Relaxed crystal structures

NH4SmI4 (P2/c), relaxed in r2SCAN:
{"group": "P2/c", "cell": {"a": 7.808, "b": 9.625, "c": 7.968, "beta": 89.82}, "sites": [["Sm", "2e", 0, 0.1321, 0.25], ["N", "2f", 0.5, 0.6317, 0.25], ["H", "4g", 0.4051, 0.5685, 0.2982], ["H", "4g", 0.4483, 0.6913, 0.1562], ["I", "4g", 0.2246, 0.0985, 0.9287], ["I", "4g", 0.2316, 0.3518, 0.3951]]}

CsSmS2 (P63/mmc), relaxed in r2SCAN:
{"group": "P6_3/mmc", "cell": {"a": 4.175, "c": 16.148}, "sites": [["Cs", "2c", "1/3", "2/3", 0.25], ["Sm", "2a", 0, 0, 0], ["S", "4f", "1/3", "2/3", 0.5927]]}

CsSmMgSe3 (Cmcm), relaxed in r2SCAN:
{"group": "Cmcm", "cell": {"a": 4.317, "b": 16.04, "c": 11.388}, "sites": [["Cs", "4c", 0, 0.7397, 0.25], ["Sm", "4a", 0, 0, 0], ["Mg", "4c", 0, 0.4608, 0.25], ["Se", "8f", 0, 0.3821, 0.0577], ["Se", "4c", 0, 0.0528, 0.25]]}

CsSmS2 (R-3m), relaxed in r2SCAN:
{"group": "R-3m", "cell": {"a": 4.175, "c": 24.224}, "sites": [["Cs", "3a", 0, 0, 0], ["Sm", "3b", 0, 0, 0.5], ["S", "6c", 0, 0, 0.2284]]}

Cs2SmYS4 (Pmma), relaxed in r2SCAN:
{"group": "Pmma", "cell": {"a": 16.12, "b": 4.13, "c": 7.155}, "sites": [["Cs", "2e", 0.25, 0, 0.3345], ["Cs", "2f", 0.25, 0.5, 0.8326], ["Sm", "2a", 0, 0, 0], ["Y", "2d", 0, 0.5, 0.5], ["S", "4i", 0.0915, 0, 0.6622], ["S", "4j", 0.0923, 0.5, 0.1714]]}

Cs2LaSmS4 (Pmma), relaxed in r2SCAN:
{"group": "Pmma", "cell": {"a": 16.153, "b": 4.251, "c": 7.367}, "sites": [["Cs", "2e", 0.25, 0, 0.3317], ["Cs", "2f", 0.25, 0.5, 0.8353], ["Sm", "2a", 0, 0, 0], ["La", "2d", 0, 0.5, 0.5], ["S", "4i", 0.0939, 0, 0.6738], ["S", "4j", 0.0929, 0.5, 0.1604]]}

SmCu(CN2)2 (R-3m), relaxed in r2SCAN:
{"group": "R-3m", "cell": {"a": 3.762, "c": 32.364}, "sites": [["Cu", "3a", 0, 0, 0], ["Sm", "3b", 0, 0, 0.5], ["N", "6c", 0, 0, 0.0551], ["C", "6c", 0, 0, 0.0914], ["N", "6c", 0, 0, 0.1311]]}

SmCu(CN2)2 (Pbcn), relaxed in r2SCAN:
{"group": "Pbcn", "cell": {"a": 9.116, "b": 8.768, "c": 6.058}, "sites": [["Sm", "4c", 0, 0.1324, 0.25], ["Cu", "4c", 0, 0.6695, 0.25], ["N", "8d", 0.1548, 0.0483, 0.9491], ["C", "8d", 0.2757, 0.1065, 0.9689], ["N", "8d", 0.3951, 0.1705, 0.987]]}

CsRbSm2S4 (Pmma), relaxed in r2SCAN:
{"group": "Pmma", "cell": {"a": 15.798, "b": 4.164, "c": 7.212}, "sites": [["Cs", "2e", 0.25, 0, 0.3323], ["Rb", "2f", 0.25, 0.5, 0.8335], ["Sm", "2a", 0, 0, 0], ["Sm", "2d", 0, 0.5, 0.5], ["S", "4i", 0.0957, 0, 0.6682], ["S", "4j", 0.0943, 0.5, 0.1653]]}

CsRbSmYS4 (Pmma), relaxed in r2SCAN:
{"group": "Pmma", "cell": {"a": 15.794, "b": 4.121, "c": 7.134}, "sites": [["Cs", "2e", 0.25, 0, 0.333], ["Rb", "2f", 0.25, 0.5, 0.8322], ["Sm", "2a", 0, 0, 0], ["Y", "2d", 0, 0.5, 0.5], ["S", "4i", 0.0943, 0, 0.6636], ["S", "4j", 0.0939, 0.5, 0.17]]}
